Relaxed point defects in LaInO (P4/nmm)

Each is one defect in a periodic cell, named by the atoms that it adds and removes. Nearby atoms may have rearranged, and its site needn't be the most stable one. Unless it was free, the lattice is the bulk crystal's, which may come from another functional.

One La vacancy (In16La15O16), relaxed in r2SCAN:
47
Lattice="0 -8.4482 8.3348 -8.4482 0 8.3348 -16.8964 -16.8964 16.6696" pbc="T T T"
In -2.008 -3.02 4.618
La -5.176 -5.154 7.089
O -1.237 -7.328 7.914
O -7.263 -1.237 8.042
O -5.133 -7.311 8.123
O -7.24 -5.21 8.219
La -3.039 -7.285 9.283
La -7.193 -7.304 9.382
La -7.263 -3.08 9.361
In -8.872 -5.196 11.789
In -8.791 -9.456 11.863
In -4.934 -8.561 12.019
In -4.87 -11.513 12.456
In -11.502 -9.704 12.631
In -11.569 -12.597 12.896
In -7.713 -11.944 13.059
In -7.343 -7.304 13.178
La -13.602 -9.498 15.481
La -9.334 -9.421 15.474
La -13.613 -13.748 15.591
La -9.428 -13.704 15.592
O -13.224 -15.81 16.418
O -15.674 -13.43 16.458
O -11.516 -9.468 16.634
O -9.392 -15.795 16.738
O -9.411 -11.579 16.663
O -13.534 -11.54 16.661
O -15.648 -9.456 16.71
O -11.461 -13.663 16.792
La -15.648 -11.588 17.794
La -11.475 -11.526 17.789
La -11.505 -15.82 17.88
In -14.046 -17.44 19.946
In -14.467 -14.317 19.864
In -17.748 -14.122 20.019
In -18.892 -16.955 20.767
In -15.773 -19.566 21.405
In -16.096 -16.13 21.651
La -17.715 -22.116 23.872
La -22.069 -17.849 23.883
La -17.805 -17.944 24.023
O -19.989 -22.058 24.863
O -22.03 -20.045 24.966
O -17.82 -20.016 25.133
O -19.906 -17.946 25.09
La -19.956 -20.048 26.138
In -22.548 -22.05 28.575
